Relaxed structures: amorphous Mo50Ta50

A learned potential made each cell by melting and quenching, and DFT then relaxed it at 0 K.

A cell of the glass, with its volume free (Mo50Ta50), relaxed in r2SCAN:
100
Lattice="12.0205 0 0 0 12.0205 0 0 0 12.0205" pbc="T T T"
Ta 5.308 2.196 0.042
Ta 1.854 8.605 0.127
Ta 3.787 6.536 0.168
Mo 0.383 10.759 0.342
Ta 6.696 7.157 0.568
Ta 10.788 0.874 0.728
Mo 0.646 5.814 0.886
Ta 3.811 11.526 1.054
Ta 9.365 9.712 1.277
Mo 6.643 10.367 1.322
Mo 8.141 2.453 1.352
Ta 10.363 3.899 1.389
Mo 5.299 4.458 1.418
Ta 9.701 6.671 1.397
Mo 0.904 3.084 1.593
Mo 3.413 2.336 1.916
Mo 11.854 8.478 2.006
Mo 4.544 8.863 2.116
Ta 1.278 0.58 2.275
Mo 6.033 1.453 2.569
Mo 7.459 4.952 2.563
Mo 8.445 0.361 2.691
Ta 2.213 7.483 2.653
Mo 2.118 10.241 2.726
Ta 2.784 4.856 2.853
Mo 4.97 6.491 3.146
Ta 7.645 7.763 3.143
Ta 10.972 11.081 3.073
Mo 10.795 2.065 3.196
Mo 0.065 5.276 3.472
Ta 5.93 10.866 3.79
Mo 3.96 0.629 3.893
Mo 10.455 8.09 3.933
Mo 9.526 5.406 4.04
Mo 8.441 10.093 4.05
Ta 5.023 3.477 4.215
Ta 1.708 2.502 4.285
Mo 8.082 3.051 4.51
Ta 3.754 9.036 4.674
Ta 0.731 9.526 4.784
Mo 11.921 0.425 5.14
Mo 9.251 0.664 5.126
Ta 6.926 5.649 5.093
Mo 6.466 1.236 5.33
Ta 1.815 6.957 5.272
Mo 6.259 8.369 5.36
Ta 10.955 3.111 5.633
Ta 2.33 11.692 5.583
Ta 4.226 5.492 5.875
Mo 10.312 10.378 5.925
Mo 11.318 5.829 6.01
Ta 8.815 7.789 6.074
Mo 1.636 4.291 6.163
Ta 4.93 10.975 6.417
Ta 3.804 2.106 6.507
Mo 7.776 10.9 6.577
Mo 8.948 4.794 6.735
Mo 11.676 8.294 6.778
Mo 0.939 1.78 7.057
Ta 6.207 3.651 7.2
Ta 4.36 7.888 7.296
Mo 8.415 2.196 7.428
Mo 2.368 9.47 7.415
Mo 6.654 6.284 7.707
Ta 0.377 10.971 7.728
Ta 10.402 0.734 7.849
Mo 5.904 0.789 7.944
Ta 1.416 6.374 7.859
Mo 7.088 8.946 8.018
Mo 3.018 0.375 8.39
Ta 11.231 3.823 8.434
Ta 10.367 6.742 8.523
Mo 9.658 9.505 8.535
Ta 3.82 5.31 8.894
Ta 1.938 3.258 8.989
Mo 4.91 10.051 8.958
Mo 8.004 11.812 9.129
Mo 8.491 4.616 9.19
Mo 4.413 2.54 9.481
Ta 0.44 8.75 9.479
Mo 3.025 7.979 9.713
Mo 0.346 0.979 9.783
Ta 5.673 7.441 9.882
Ta 7.104 2.306 9.954
Mo 8.299 7.017 10.346
Ta 2.423 10.785 10.315
Mo 1.134 6.034 10.417
Mo 9.725 2.322 10.535
Ta 10.343 11.129 10.5
Ta 5.754 4.808 10.607
Ta 5.273 11.983 10.607
Ta 7.649 9.608 10.85
Ta 10.601 5.326 10.978
Mo 0.098 3.201 11.119
Mo 2.458 1.301 11.319
Ta 10.723 8.216 11.34
Ta 4.706 9.292 11.573
Ta 2.906 3.978 11.679
Ta 7.972 0.235 11.937
Ta 8.011 4.531 11.892

A cell of the glass, with its volume free (Mo50Ta50), relaxed in r2SCAN:
100
Lattice="12.0205 0 0 0 12.0205 0 0 0 12.0205" pbc="T T T"
Ta 0.753 2.099 0.141
Mo 2.881 0.466 0.247
Mo 10.488 3.885 0.191
Ta 5.616 1.657 0.36
Mo 11.29 6.461 0.448
Ta 9.509 11.179 0.378
Mo 6.419 7.074 0.53
Ta 4.93 10.707 0.737
Mo 3.409 3.446 1.098
Ta 3.812 8.068 1.077
Mo 2.15 6.021 1.312
Mo 1.004 8.504 1.283
Mo 8.535 1.761 1.428
Ta 0.21 11.277 1.403
Mo 10.335 8.932 1.575
Ta 7.529 4.265 1.708
Mo 8.597 6.697 2.107
Mo 7.776 9.265 2.147
Ta 0.584 4.181 2.208
Mo 5.05 5.774 2.242
Mo 7.016 11.791 2.287
Mo 1.972 1.649 2.546
Ta 11.069 1.786 2.463
Ta 2.605 10.329 2.521
Ta 4.358 0.495 2.728
Ta 11.318 6.783 3.009
Ta 5.656 2.913 3.215
Ta 9.902 11.369 3.288
Ta 9.806 4.233 3.368
Ta 5.156 9.487 3.436
Ta 2.3 7.179 3.547
Ta 3.169 4.409 3.645
Ta 0.229 9.439 3.756
Ta 8.148 1.941 4.057
Ta 0.656 0.017 4.25
Mo 7.146 7.672 4.323
Mo 9.635 8.706 4.37
Mo 7.258 4.74 4.507
Ta 1.25 2.674 4.816
Mo 0.013 4.922 4.82
Ta 7.68 10.56 4.764
Mo 4.757 6.843 4.949
Mo 5.823 0.251 5
Mo 3.76 1.832 5.135
Mo 10.803 1.651 5.32
Ta 3.301 11.168 5.258
Mo 9.327 6.381 5.429
Mo 0.129 7.452 5.53
Mo 2.878 8.538 5.664
Mo 4.881 4.484 5.808
Mo 2.3 5.599 6.202
Mo 10.657 10.862 6.176
Ta 5.509 9.375 6.287
Mo 8.718 0.519 6.37
Ta 9.295 3.662 6.433
Mo 0.901 9.965 6.356
Ta 6.452 2.483 6.535
Mo 6.668 6.614 6.899
Mo 8.196 8.959 6.89
Ta 1.348 0.552 6.987
Mo 0.176 3.348 7.137
Mo 11.378 5.686 7.34
Ta 2.985 2.889 7.513
Mo 4.231 0.559 7.624
Ta 10.546 8.43 7.763
Ta 6.681 11.595 7.785
Ta 1.264 7.753 7.997
Ta 4.076 7.243 8.058
Ta 10.873 1.019 8.215
Ta 3.261 10.005 8.185
Mo 8.857 6.432 8.323
Ta 4.747 4.69 8.626
Mo 8.315 1.646 8.677
Ta 7.405 4.325 8.717
Ta 1.938 5.205 8.893
Mo 6.506 9.136 8.857
Ta 0.35 10.376 8.866
Ta 10.072 3.815 9.295
Ta 9.281 10.851 9.287
Mo 5.77 2.121 9.36
Mo 2.163 0.477 9.583
Ta 0.586 2.755 9.611
Ta 11.27 6.359 9.946
Mo 6.446 6.817 9.874
Ta 4.802 11.632 10.17
Ta 3.38 2.821 10.5
Mo 4.525 8.781 10.535
Ta 9.088 8.233 10.571
Ta 1.861 7.605 10.715
Mo 11.924 11.967 10.793
Mo 7.367 0.113 10.912
Mo 9.992 1.468 11.029
Mo 3.87 5.955 11.042
Mo 7.923 2.88 11.099
Mo 11.481 9.218 11.098
Ta 8.584 5.575 11.261
Ta 5.807 4.408 11.393
Mo 1.232 4.722 11.449
Mo 2.308 10.159 11.384
Ta 7.027 9.594 11.572

A cell of the glass, with its volume free (Mo50Ta50), relaxed in r2SCAN:
100
Lattice="12.0191 0 0 0 12.0191 0 0 0 12.0191" pbc="T T T"
Ta 5.94 2.874 0.096
Ta 8.804 8.131 0.064
Mo 10.022 0.597 0.25
Ta 11.53 9.832 0.161
Ta 1.322 3.247 0.543
Mo 4.797 5.557 0.578
Ta 2.537 10.845 0.577
Mo 11.521 7.153 0.742
Ta 8.916 3.252 0.829
Mo 7.243 0.658 1.022
Ta 3.771 8.246 1.117
Ta 6.14 9.841 1.142
Mo 11.362 4.674 1.447
Mo 8.924 10.688 1.496
Ta 2.039 5.917 1.613
Mo 6.571 7.164 1.812
Ta 4.528 0.113 2.11
Mo 11.308 1.911 2.12
Mo 1.951 1.131 2.23
Ta 3.731 3.39 2.196
Mo 9.21 6.089 2.19
Mo 1.191 8.746 2.175
Mo 0.139 11.274 2.244
Ta 6.802 4.2 2.508
Ta 10.312 8.686 2.689
Ta 8.752 1.642 3.042
Ta 4.574 6.128 3.199
Ta 0.88 3.481 3.549
Mo 0.012 6.399 3.543
Mo 7.105 11.051 3.46
Ta 5.982 1.719 3.596
Ta 4.893 9.21 3.658
Mo 9.854 4.198 3.768
Ta 7.626 8.354 3.827
Ta 2.599 10.813 3.932
Ta 10.127 11.554 3.913
Mo 2.578 7.981 4.359
Mo 3.321 1.912 4.532
Mo 7.47 5.749 4.568
Ta 11.873 9.531 4.684
Ta 0.709 0.572 4.836
Mo 4.979 4.034 4.922
Ta 2.548 5.214 5.079
Mo 10.049 6.911 5.098
Mo 5.101 11.671 5.104
Ta 7.659 3.144 5.182
Mo 9.123 9.631 5.535
Ta 7.847 0.315 5.622
Ta 10.513 2.135 5.679
Ta 5.217 6.858 5.722
Mo 11.734 4.646 5.856
Ta 0.616 7.222 6.134
Mo 6.656 9.585 6.191
Mo 4.153 9.58 6.28
Mo 1.55 2.835 6.436
Mo 5.476 1.994 6.55
Mo 8.016 7.229 6.672
Ta 1.452 10.059 6.734
Ta 9.169 4.624 6.84
Mo 10.753 11.585 6.768
Ta 3.176 0.41 6.863
Mo 3.059 7.325 7.224
Mo 6.597 4.653 7.385
Ta 10.728 9.041 7.558
Ta 4.089 4.604 7.654
Ta 8.015 1.961 7.802
Mo 0.759 0.855 7.95
Ta 1.509 5.159 8.078
Mo 8.462 11.261 8.11
Ta 10.819 6.31 8.189
Ta 5.788 11.467 8.29
Ta 5.57 7.582 8.359
Mo 11.221 3.607 8.479
Mo 3.161 9.601 8.727
Mo 1.028 7.852 8.821
Ta 8.108 8.853 8.85
Ta 10.513 1.195 9.192
Ta 5.209 2.19 9.281
Ta 8.159 6.267 9.357
Mo 0.447 10.661 9.481
Mo 1.488 2.711 9.645
Ta 2.974 11.932 9.713
Mo 8.143 3.635 9.925
Ta 5.628 5.018 9.963
Mo 10.875 8.105 10.232
Mo 10.056 10.774 10.185
Ta 3.363 6.798 10.285
Mo 7.861 1.201 10.432
Mo 4.599 9.579 10.672
Ta 0.61 5.579 10.77
Ta 7.484 10.593 10.89
Mo 3.297 4.166 10.994
Mo 6.145 7.655 11.091
Mo 10.998 2.961 11.193
Mo 10.03 5.497 11.215
Mo 5.317 0.072 11.298
Mo 1.667 8.385 11.322
Mo 0.571 0.567 11.39
Ta 3.334 1.61 11.799
Ta 7.505 5.432 11.988

A cell of the glass, with its volume free (Mo50Ta50), relaxed in r2SCAN:
100
Lattice="12.0124 0 0 0 12.0124 0 0 0 12.0124" pbc="T T T"
Mo 4.766 1.573 0.091
Ta 0.087 11.541 0.064
Ta 7.384 10.778 0.234
Ta 10.629 5.322 0.446
Ta 7.859 6.024 0.436
Ta 9.56 0.808 0.566
Ta 2.801 7.258 0.611
Ta 1.3 4.706 0.754
Mo 4.861 9.098 0.966
Mo 3.791 4.356 1.108
Mo 10.038 9.968 1.136
Ta 2.013 1.785 1.162
Ta 0.043 7.893 1.213
Mo 3.178 11.399 1.25
Mo 6.235 4.103 1.538
Ta 7.117 1.512 1.611
Ta 11.423 2.64 1.876
Ta 7.561 8.47 2.003
Mo 8.95 3.947 2.221
Mo 5.657 11.215 2.232
Mo 5.099 6.901 2.431
Ta 1.049 10.324 2.462
Mo 9.652 6.934 2.631
Ta 4.436 1.851 2.655
Mo 11.055 0.076 2.881
Ta 11.615 5.226 3.089
Ta 8.176 11.049 3.081
Mo 7.175 5.884 3.444
Ta 2.5 6.085 3.395
Mo 3.077 8.773 3.447
Mo 9.056 1.777 3.545
Ta 1.913 3.445 3.499
Mo 4.651 4.507 3.807
Ta 10.276 9.456 3.776
Mo 1.339 0.913 4.025
Ta 0.46 7.858 3.989
Mo 6.738 3.212 4.153
Ta 3.583 11.309 4.224
Ta 5.776 9.508 4.388
Mo 11.172 2.702 4.637
Ta 6.564 0.579 4.765
Mo 9.086 4.774 4.755
Mo 4.692 7.112 5.057
Ta 7.996 7.784 5.067
Mo 0.842 10.309 5.068
Ta 3.847 1.913 5.234
Ta 9.759 11.946 5.33
Mo 10.566 6.769 5.46
Mo 0.619 5.202 5.594
Ta 3.413 4.692 6.061
Mo 1.292 2.776 6.24
Mo 1.912 7.363 6.163
Mo 8.639 2.731 6.26
Ta 7.778 10.287 6.311
Ta 6.425 5.35 6.369
Mo 10.41 9.079 6.523
Ta 3.56 9.379 6.526
Ta 2.082 0.089 6.751
Mo 5.864 2.59 6.818
Mo 5.082 11.647 6.833
Mo 11.374 1.084 6.952
Mo 8.794 6.133 7.313
Ta 10.752 4.025 7.398
Mo 6.303 8.345 7.415
Mo 0.718 9.791 7.515
Ta 7.786 0.734 7.693
Mo 4.197 6.785 7.755
Mo 3.299 2.158 7.909
Ta 11.551 6.901 8.036
Mo 10.004 11.088 8.074
Ta 1.743 5.015 8.309
Mo 4.74 4.221 8.604
Ta 7.663 3.506 8.749
Ta 8.798 8.561 8.664
Mo 0.785 2.186 8.791
Mo 3.373 10.87 8.804
Ta 2.023 7.997 8.962
Ta 6.609 10.681 9.117
Ta 5.265 1.397 9.4
Ta 9.975 1.696 9.397
Ta 6.592 6.215 9.376
Mo 0.261 11.638 9.366
Ta 9.522 6.044 9.88
Mo 11.416 4.205 9.991
Ta 4.583 8.537 9.956
Ta 11.412 9.146 10.162
Mo 3.537 5.794 10.366
Mo 9.366 10.853 10.452
Ta 2.512 0.511 10.614
Ta 2.784 3.256 10.598
Mo 7.494 1.078 10.693
Ta 0.536 6.557 10.746
Mo 7.15 8.453 10.813
Mo 5.874 3.818 11.001
Mo 4.918 11.039 11.159
Mo 11.935 2.112 11.317
Ta 2.111 9.693 11.317
Ta 8.751 3.389 11.54
Mo 9.568 7.981 11.726
Mo 5.372 6.51 11.939
